Relaxed structures: R-3c RhF3(10-14) on R-3c AlF3(10-14)

1 cell of RhF3(10-14) on 1 of AlF3(10-14), with [1-210] along [1-210]; the film is strained by −0.9% and −3.6% in the plane and +1.5% along its normal. The learned potential PET-MAD placed the film on the substrate, for up to three pairs of terminations. DFT then relaxed up to 6 Å on each side of the interface, with the rest of the substrate held and the rest of the film rigid, and the same atoms of each slab alone.

The interface (16 Al, 102 F and 18 Rh atoms), relaxed in r2SCAN+rVV10:
136
Lattice="4.7951 0 0 0 6.9255 0 0 0 60.48" pbc="T T F"
F 2.833 4.646 7.925
F 1.793 1.227 7.989
Al 2.382 1.037 9.511
Al 2.395 4.486 9.497
F 2.906 2.761 9.63
F 1.914 6.227 9.632
F 3.902 0.613 10.361
F 0.894 4.066 10.361
F 3.388 4.793 10.944
F 1.41 1.341 10.969
Al 4.784 0.867 11.931
Al 0.008 4.33 11.924
F 0.505 6.068 11.947
F 4.294 2.601 11.961
F 3.328 0.432 12.894
F 1.461 3.917 12.902
F 0.937 1.127 13.444
F 3.844 4.591 13.433
Al 2.398 0.713 14.422
F 2.882 2.445 14.422
Al 2.398 4.176 14.422
F 1.913 5.907 14.422
F 3.839 0.306 15.417
F 0.957 3.769 15.417
F 1.441 0.977 15.921
F 3.354 4.44 15.921
Al 0 0.571 16.916
F 4.311 2.302 16.916
Al 0 4.033 16.916
F 0.484 5.765 16.916
F 3.354 0.164 17.912
F 1.441 3.627 17.912
F 0.957 0.835 18.416
F 3.839 4.298 18.416
Al 2.398 0.428 19.411
F 2.882 2.159 19.411
Al 2.398 3.891 19.411
F 1.913 5.622 19.411
F 3.839 0.021 20.406
F 0.957 3.484 20.406
F 1.441 0.692 20.91
F 3.354 4.155 20.91
Al 0 0.285 21.905
F 4.311 2.017 21.905
Al 0 3.748 21.905
F 0.484 5.479 21.905
F 1.449 3.34 22.894
F 3.345 6.802 22.893
F 0.954 0.55 23.412
F 3.843 4.013 23.413
Al 2.398 0.139 24.403
F 2.887 1.871 24.409
Al 2.398 3.602 24.403
F 1.908 5.334 24.409
F 0.932 3.178 25.363
F 3.864 6.64 25.363
F 1.448 0.406 25.921
F 3.347 3.869 25.921
F 4.252 1.703 26.892
Al 0.007 3.431 26.885
F 0.544 5.166 26.892
Al 4.788 6.894 26.885
F 1.505 2.877 27.753
F 3.292 6.34 27.754
F 0.82 0.316 28.457
F 3.976 3.78 28.457
F 3.302 1.43 29.497
Rh 2.396 3.162 29.492
F 1.493 4.893 29.496
Rh 2.4 6.624 29.492
F 0.793 2.45 30.39
F 4.003 5.913 30.39
F 1.597 0.091 31.255
F 3.2 3.553 31.255
F 3.883 1.105 32.162
Rh 0.006 2.835 32.163
F 0.912 4.568 32.162
Rh 4.79 6.298 32.163
F 1.617 2.119 33.058
F 3.179 5.583 33.058
F 4.022 3.224 33.941
F 0.774 6.69 33.941
F 3.303 0.793 34.832
Rh 2.398 2.525 34.829
F 1.492 4.256 34.828
Rh 2.397 5.988 34.829
F 0.772 1.829 35.717
F 4.023 5.291 35.716
F 3.172 2.906 36.614
F 1.625 6.366 36.614
F 3.889 0.473 37.501
Rh 4.795 2.204 37.502
F 0.905 3.935 37.505
Rh 0.001 5.666 37.502
F 1.625 1.508 38.389
F 3.17 4.971 38.39
F 4.022 2.583 39.287
F 0.774 6.048 39.287
F 3.303 0.151 40.178
Rh 2.398 1.883 40.175
F 1.492 3.615 40.174
Rh 2.397 5.346 40.175
F 0.772 1.187 41.062
F 4.023 4.649 41.062
F 3.172 2.264 41.96
F 1.625 5.724 41.96
Rh 4.795 1.563 42.848
Rh 0.001 5.025 42.848
F 3.889 6.756 42.847
F 0.905 3.293 42.851
F 1.625 0.866 43.735
F 3.17 4.329 43.735
F 4.022 1.941 44.633
F 0.774 5.406 44.633
Rh 2.398 1.241 45.521
F 1.492 2.973 45.519
Rh 2.397 4.705 45.521
F 3.303 6.435 45.524
F 0.772 0.545 46.408
F 4.023 4.008 46.408
F 3.173 1.644 47.291
F 1.62 5.105 47.291
Rh 4.786 0.926 48.188
F 0.911 2.655 48.199
Rh 0.006 4.389 48.188
F 3.881 6.117 48.196
F 1.564 0.216 49.134
F 3.233 3.676 49.138
F 4.034 1.342 49.977
F 0.755 4.813 49.975
Rh 2.402 0.778 50.91
Rh 2.382 4.241 50.91
F 1.45 2.496 50.959
F 3.334 5.958 50.964
F 3.197 1.285 52.518
F 1.569 4.748 52.511

The strained slab of R-3c RhF3(10-14) alone (54 F and 18 Rh atoms), relaxed in r2SCAN+rVV10:
72
Lattice="4.7951 0 0 0 6.9255 0 0 0 38.4" pbc="T T F"
F 1.554 2.508 6.872
F 3.232 5.967 6.871
F 3.326 1.285 8.445
Rh 2.371 2.999 8.479
F 1.468 4.747 8.451
Rh 2.423 6.462 8.482
F 0.778 2.4 9.403
F 4.018 5.864 9.403
F 1.576 0.078 10.266
F 3.226 3.54 10.26
F 3.885 1.098 11.186
Rh 0.012 2.827 11.187
F 0.915 4.56 11.185
Rh 4.788 6.29 11.188
F 1.625 2.106 12.082
F 3.175 5.568 12.083
F 4.025 3.211 12.963
F 0.777 6.676 12.963
F 1.495 4.243 13.85
F 3.306 0.78 13.854
Rh 2.401 2.511 13.851
Rh 2.4 5.975 13.851
F 0.775 1.816 14.738
F 4.026 5.278 14.738
F 3.175 2.893 15.636
F 1.627 6.353 15.636
F 3.892 0.459 16.523
Rh 0.002 2.191 16.524
F 0.908 3.922 16.527
Rh 0.003 5.653 16.524
F 1.628 1.494 17.411
F 3.173 4.958 17.411
F 4.025 2.569 18.309
F 0.777 6.035 18.308
F 3.306 0.138 19.2
Rh 2.401 1.87 19.197
F 1.495 3.601 19.195
Rh 2.4 5.333 19.197
F 0.775 1.174 20.084
F 4.026 4.636 20.084
F 3.175 2.251 20.982
F 1.627 5.711 20.982
Rh 0.002 1.549 21.87
F 0.908 3.28 21.873
Rh 0.003 5.012 21.87
F 3.892 6.743 21.868
F 1.628 0.853 22.757
F 3.173 4.316 22.757
F 4.025 1.928 23.655
F 0.777 5.393 23.654
Rh 2.401 1.228 24.543
F 1.495 2.96 24.541
Rh 2.4 4.691 24.543
F 3.306 6.422 24.546
F 0.775 0.532 25.43
F 4.026 3.995 25.43
F 3.176 1.631 26.313
F 1.623 5.092 26.312
Rh 4.789 0.913 27.21
F 0.913 2.642 27.221
Rh 0.009 4.375 27.21
F 3.884 6.104 27.218
F 1.567 0.203 28.156
F 3.236 3.663 28.16
F 4.037 1.328 28.999
F 0.758 4.799 28.997
Rh 2.404 0.765 29.931
Rh 2.385 4.228 29.931
F 1.453 2.482 29.981
F 3.337 5.945 29.986
F 3.2 1.272 31.54
F 1.571 4.734 31.532

The interface (16 Al, 102 F and 18 Rh atoms), relaxed in r2SCAN+rVV10:
136
Lattice="4.7951 0 0 0 6.9255 0 0 0 60.48" pbc="T T F"
F 2.071 1.108 7.822
F 3.202 4.782 8.059
Al 2.38 1 9.432
Al 2.411 4.502 9.489
F 2.834 2.754 9.552
F 1.82 6.205 9.573
F 3.875 0.606 10.328
F 0.88 4.073 10.326
F 1.381 1.327 10.879
F 3.361 4.785 10.959
Al 4.777 0.862 11.892
F 4.283 2.594 11.911
Al 0.012 4.321 11.903
F 0.49 6.06 11.924
F 3.314 0.455 12.86
F 1.481 3.909 12.861
F 0.957 1.135 13.39
F 3.853 4.587 13.416
Al 2.398 0.713 14.396
F 2.882 2.445 14.396
Al 2.398 4.176 14.396
F 1.913 5.907 14.396
F 3.839 0.306 15.391
F 0.957 3.769 15.391
F 1.441 0.977 15.895
F 3.354 4.44 15.895
Al 0 0.571 16.89
F 4.311 2.302 16.89
Al 0 4.033 16.89
F 0.484 5.765 16.89
F 3.354 0.164 17.885
F 1.441 3.627 17.885
F 0.957 0.835 18.389
F 3.839 4.298 18.389
Al 2.398 0.428 19.384
F 2.882 2.159 19.384
Al 2.398 3.891 19.384
F 1.913 5.622 19.384
F 3.839 0.021 20.379
F 0.957 3.484 20.379
F 1.441 0.692 20.884
F 3.354 4.155 20.884
Al 0 0.285 21.879
F 4.311 2.017 21.879
Al 0 3.748 21.879
F 0.484 5.479 21.879
F 1.45 3.34 22.868
F 3.346 6.802 22.867
F 0.953 0.549 23.387
F 3.842 4.011 23.387
Al 2.398 0.137 24.377
F 2.888 1.869 24.383
Al 2.397 3.6 24.377
F 1.908 5.331 24.383
F 0.932 3.176 25.337
F 3.864 6.639 25.337
F 1.448 0.404 25.895
F 3.347 3.867 25.895
F 4.251 1.702 26.867
Al 0.007 3.43 26.859
F 0.544 5.165 26.868
Al 4.788 6.893 26.859
F 1.505 2.877 27.728
F 3.291 6.34 27.727
F 0.819 0.317 28.432
F 3.977 3.78 28.432
F 3.303 1.43 29.471
Rh 2.397 3.162 29.466
F 1.494 4.893 29.47
Rh 2.4 6.625 29.466
F 0.794 2.451 30.364
F 4.002 5.913 30.364
F 1.595 0.091 31.228
F 3.201 3.553 31.228
F 3.883 1.105 32.138
Rh 0.007 2.835 32.137
F 0.912 4.568 32.137
Rh 4.79 6.298 32.137
F 1.618 2.12 33.031
F 3.179 5.583 33.031
F 4.022 3.223 33.915
F 0.774 6.689 33.915
F 3.303 0.792 34.806
Rh 2.398 2.523 34.803
F 1.492 4.255 34.801
Rh 2.397 5.987 34.803
F 0.772 1.828 35.69
F 4.023 5.29 35.69
F 3.172 2.905 36.587
F 1.625 6.365 36.588
F 3.89 0.471 37.474
Rh 0 2.203 37.476
F 0.906 3.934 37.479
Rh 0.001 5.665 37.476
F 1.625 1.506 38.363
F 3.17 4.97 38.363
F 4.022 2.582 39.261
F 0.774 6.047 39.26
Rh 2.398 1.882 40.149
F 1.492 3.613 40.147
Rh 2.397 5.345 40.149
F 3.303 0.15 40.152
F 0.772 1.186 41.036
F 4.023 4.648 41.036
F 3.172 2.263 41.933
F 1.625 5.723 41.934
Rh 0 1.562 42.822
F 0.906 3.292 42.825
Rh 0.001 5.024 42.822
F 3.89 6.755 42.82
F 1.625 0.865 43.709
F 3.17 4.328 43.709
F 4.022 1.94 44.607
F 0.774 5.405 44.606
Rh 2.398 1.24 45.495
F 1.492 2.972 45.493
Rh 2.397 4.704 45.494
F 3.303 6.434 45.498
F 0.772 0.544 46.382
F 4.023 4.007 46.382
F 3.174 1.644 47.269
F 1.611 5.089 47.267
Rh 4.789 0.919 48.165
F 0.903 2.653 48.202
Rh 0 4.39 48.175
F 3.882 6.114 48.154
F 1.61 0.229 49.049
F 3.184 3.662 49.078
F 0.795 4.788 49.93
F 4.028 1.28 49.97
Rh 2.418 0.607 50.881
Rh 2.448 4.051 50.854
F 3.358 5.797 50.88
F 1.505 2.335 50.988
F 3.849 3.458 51.933
F 3.052 0.759 52.622

The strained slab of R-3c RhF3(10-14) alone (54 F and 18 Rh atoms), relaxed in r2SCAN+rVV10:
72
Lattice="4.7951 0 0 0 6.9255 0 0 0 38.4" pbc="T T F"
F 3.052 6.485 6.747
F 3.924 3.79 7.493
F 1.541 4.903 8.423
F 3.384 1.442 8.522
Rh 2.481 3.184 8.519
Rh 2.439 6.642 8.498
F 0.821 2.433 9.427
F 4.023 5.94 9.384
F 1.629 0.063 10.336
F 3.182 3.55 10.285
F 3.891 1.099 11.206
Rh 0.009 2.825 11.173
F 0.911 4.561 11.152
Rh 0 6.295 11.186
F 1.614 2.121 12.078
F 3.179 5.565 12.079
F 4.025 3.21 12.963
F 0.777 6.675 12.962
F 1.495 4.242 13.849
F 3.306 0.778 13.854
Rh 2.401 2.51 13.851
Rh 2.4 5.973 13.851
F 0.775 1.814 14.738
F 4.026 5.277 14.738
F 3.175 2.892 15.635
F 1.627 6.351 15.636
F 3.892 0.458 16.522
Rh 0.002 2.19 16.523
F 0.908 3.92 16.526
Rh 0.003 5.652 16.524
F 1.628 1.493 17.411
F 3.173 4.956 17.411
F 4.025 2.568 18.309
F 0.777 6.034 18.308
F 3.306 0.137 19.199
Rh 2.401 1.868 19.197
F 1.495 3.6 19.195
Rh 2.4 5.332 19.196
F 0.775 1.173 20.084
F 4.026 4.635 20.084
F 3.175 2.25 20.981
F 1.627 5.71 20.982
Rh 0.002 1.548 21.869
F 0.908 3.279 21.872
Rh 0.003 5.01 21.869
F 3.892 6.742 21.868
F 1.628 0.851 22.757
F 3.173 4.314 22.757
F 4.025 1.926 23.655
F 0.777 5.392 23.654
Rh 2.401 1.227 24.543
F 1.495 2.958 24.541
Rh 2.4 4.69 24.542
F 3.306 6.421 24.545
F 0.775 0.531 25.43
F 4.026 3.993 25.43
F 3.177 1.631 26.316
F 1.613 5.075 26.315
Rh 4.792 0.906 27.212
F 0.906 2.639 27.25
Rh 0.003 4.376 27.223
F 3.885 6.101 27.202
F 1.613 0.216 28.097
F 3.187 3.649 28.126
F 4.03 1.267 29.018
F 0.797 4.774 28.978
Rh 2.421 0.593 29.929
Rh 2.451 4.037 29.902
F 3.361 5.784 29.928
F 1.508 2.321 30.036
F 3.851 3.445 30.981
F 3.055 0.746 31.67

The interface (16 Al, 102 F and 18 Rh atoms), relaxed in r2SCAN+rVV10:
136
Lattice="4.7951 0 0 0 6.9255 0 0 0 57.6" pbc="T T F"
F 1.64 1.26 6.795
F 3.118 4.708 6.774
Al 2.352 1.037 8.264
Al 2.439 4.495 8.259
F 2.897 2.756 8.363
F 1.907 6.22 8.361
F 3.873 0.62 9.122
F 0.923 4.078 9.122
F 1.403 1.332 9.732
F 3.395 4.795 9.722
Al 4.773 0.869 10.69
F 4.292 2.608 10.71
Al 0.021 4.331 10.688
F 0.5 6.071 10.71
F 3.322 0.449 11.655
F 1.47 3.911 11.656
F 0.932 1.129 12.206
F 3.861 4.591 12.204
Al 2.398 0.713 13.183
F 2.882 2.445 13.183
Al 2.398 4.176 13.183
F 1.913 5.907 13.183
F 3.839 0.306 14.179
F 0.957 3.769 14.179
F 1.441 0.977 14.683
F 3.354 4.44 14.683
Al 0 0.571 15.678
F 4.311 2.302 15.678
Al 0 4.033 15.678
F 0.484 5.765 15.678
F 3.354 0.164 16.673
F 1.441 3.627 16.673
F 0.957 0.835 17.177
F 3.839 4.298 17.177
Al 2.398 0.428 18.172
F 2.882 2.159 18.172
Al 2.398 3.891 18.172
F 1.913 5.622 18.172
F 3.839 0.021 19.167
F 0.957 3.484 19.167
F 1.441 0.692 19.671
F 3.354 4.155 19.671
Al 0 0.285 20.666
F 4.311 2.017 20.666
Al 0 3.748 20.666
F 0.484 5.479 20.666
F 1.449 3.34 21.656
F 3.346 6.802 21.656
F 0.953 0.55 22.174
F 3.843 4.012 22.174
Al 2.397 0.138 23.165
F 2.888 1.869 23.17
Al 2.398 3.601 23.165
F 1.907 5.332 23.17
F 0.932 3.178 24.125
F 3.863 6.641 24.125
F 1.448 0.405 24.683
F 3.346 3.867 24.684
Al 0.007 3.431 25.647
Al 4.788 6.894 25.647
F 4.251 1.704 25.656
F 0.543 5.167 25.656
F 1.504 2.876 26.515
F 3.292 6.338 26.515
F 0.819 0.317 27.22
F 3.976 3.779 27.22
F 3.303 1.428 28.258
Rh 2.396 3.159 28.253
F 1.493 4.89 28.258
Rh 2.399 6.622 28.252
F 0.792 2.448 29.15
F 4.003 5.911 29.15
F 1.595 0.089 30.015
F 3.2 3.552 30.016
F 3.884 1.104 30.923
Rh 0.007 2.834 30.924
F 0.913 4.567 30.923
Rh 4.789 6.296 30.924
F 1.618 2.118 31.818
F 3.178 5.581 31.819
F 4.022 3.222 32.703
F 0.774 6.688 32.702
F 3.303 0.791 33.593
Rh 2.398 2.523 33.591
F 1.492 4.254 33.589
Rh 2.397 5.986 33.59
F 0.772 1.827 34.478
F 4.022 5.289 34.478
F 3.171 2.904 35.375
F 1.624 6.364 35.376
F 3.889 0.471 36.262
Rh 4.794 2.202 36.263
F 0.905 3.933 36.266
Rh 0 5.665 36.263
F 1.625 1.506 37.151
F 3.169 4.969 37.151
F 4.022 2.581 38.048
F 0.774 6.046 38.048
F 3.303 0.15 38.939
Rh 2.398 1.881 38.936
F 1.492 3.613 38.935
Rh 2.397 5.344 38.936
F 0.772 1.185 39.824
F 4.022 4.647 39.823
F 3.171 2.263 40.721
F 1.624 5.723 40.721
Rh 4.794 1.561 41.609
F 0.905 3.292 41.612
Rh 0 5.023 41.609
F 3.889 6.755 41.608
F 1.625 0.864 42.496
F 3.169 4.327 42.497
F 4.022 1.939 43.394
F 0.774 5.404 43.394
Rh 2.398 1.239 44.282
F 1.492 2.971 44.281
Rh 2.397 4.703 44.282
F 3.303 6.433 44.285
F 0.772 0.544 45.169
F 4.022 4.006 45.169
F 3.188 1.64 46.053
F 1.604 5.1 46.053
Rh 0.007 0.945 46.965
F 0.907 2.678 46.976
Rh 4.785 4.408 46.966
F 3.884 6.14 46.976
F 1.631 0.245 47.875
F 3.163 3.705 47.878
F 4.014 1.354 48.71
F 0.778 4.819 48.709
Rh 2.397 0.592 49.653
F 1.463 2.332 49.75
Rh 2.393 4.054 49.654
F 3.326 5.794 49.749
F 3.705 3.34 50.789
F 1.079 6.803 50.784

The strained slab of R-3c RhF3(10-14) alone (54 F and 18 Rh atoms), relaxed in r2SCAN+rVV10:
72
Lattice="4.7951 0 0 0 6.9255 0 0 0 38.4" pbc="T T F"
F 1.027 0.425 7.445
F 3.776 3.887 7.445
F 3.323 1.426 8.464
Rh 2.411 3.167 8.526
F 1.48 4.889 8.463
Rh 2.393 6.63 8.527
F 0.787 2.394 9.442
F 4.016 5.855 9.442
F 1.64 0.054 10.282
F 3.163 3.516 10.282
F 3.885 1.07 11.176
Rh 4.79 2.804 11.178
F 0.916 4.533 11.175
Rh 0.013 6.267 11.178
F 1.607 2.106 12.085
F 3.196 5.57 12.085
F 4.025 3.21 12.969
F 0.777 6.676 12.969
F 3.306 0.779 13.86
Rh 2.401 2.511 13.857
F 1.495 4.242 13.855
Rh 2.4 5.974 13.857
F 0.775 1.815 14.744
F 4.026 5.277 14.744
F 3.175 2.892 15.641
F 1.628 6.352 15.642
F 3.893 0.459 16.528
Rh 0.003 2.19 16.53
F 0.908 3.921 16.533
Rh 0.004 5.652 16.53
F 1.628 1.494 17.417
F 3.173 4.957 17.417
F 4.025 2.569 18.315
F 0.777 6.034 18.314
F 3.306 0.138 19.206
Rh 2.401 1.869 19.203
F 1.495 3.601 19.201
Rh 2.4 5.332 19.203
F 0.775 1.173 20.09
F 4.026 4.636 20.09
F 3.175 2.251 20.987
F 1.628 5.711 20.988
Rh 0.003 1.549 21.875
F 0.908 3.28 21.878
Rh 0.004 5.011 21.876
F 3.893 6.742 21.874
F 1.628 0.852 22.763
F 3.173 4.315 22.763
F 4.025 1.927 23.661
F 0.777 5.393 23.66
Rh 2.401 1.227 24.549
F 1.495 2.959 24.547
Rh 2.4 4.691 24.548
F 3.306 6.421 24.551
F 0.775 0.532 25.436
F 4.026 3.994 25.436
F 3.192 1.628 26.32
F 1.607 5.088 26.319
Rh 0.01 0.933 27.232
F 0.91 2.666 27.242
Rh 4.788 4.396 27.232
F 3.887 6.128 27.242
F 1.634 0.233 28.142
F 3.167 3.694 28.144
F 4.017 1.342 28.976
F 0.781 4.807 28.976
Rh 2.4 0.58 29.92
Rh 2.396 4.042 29.92
F 1.467 2.32 30.016
F 3.33 5.782 30.015
F 3.708 3.328 31.056
F 1.083 6.791 31.051
